Relaxed surfaces of Ba2PdC4 (I4/mmm)

Miller indices refer to the conventional cell with roughly a = 4.2 Å, c = 17.0 Å. A slab's termination, or an adsorbate's site, needn't be the most stable one. Unless it was free, the lattice is the bulk crystal's, which may come from another functional.

A (110) slab (8 Ba, 16 C and 4 Pd atoms), relaxed in r2SCAN:
28
Lattice="6.079 0 0 -3.0395 8.4862 0 0 0 24.9185" pbc="T T F"
C 0 3.227 7.872
C 3.04 5.259 7.872
C 0 1.975 7.991
Ba 3.04 2.474 7.955
Ba 0 6.012 7.955
C 3.04 6.511 7.991
Pd 0 0 8.111
Pd 3.04 0 10.897
C 3.04 1.98 10.908
C 3.04 3.238 10.902
C 0 5.248 10.902
C 0 6.506 10.908
Ba 0 2.362 10.952
Ba 3.04 6.124 10.952
Pd 0 0 14.022
C 0 1.98 14.01
Ba 3.04 2.362 13.966
C 0 3.238 14.017
C 3.04 5.248 14.017
Ba 0 6.124 13.966
C 3.04 6.506 14.01
Pd 3.04 0 16.808
C 3.04 1.975 16.927
C 0 6.511 16.927
Ba 0 2.474 16.964
C 3.04 3.227 17.047
C 0 5.259 17.047
Ba 3.04 6.012 16.964
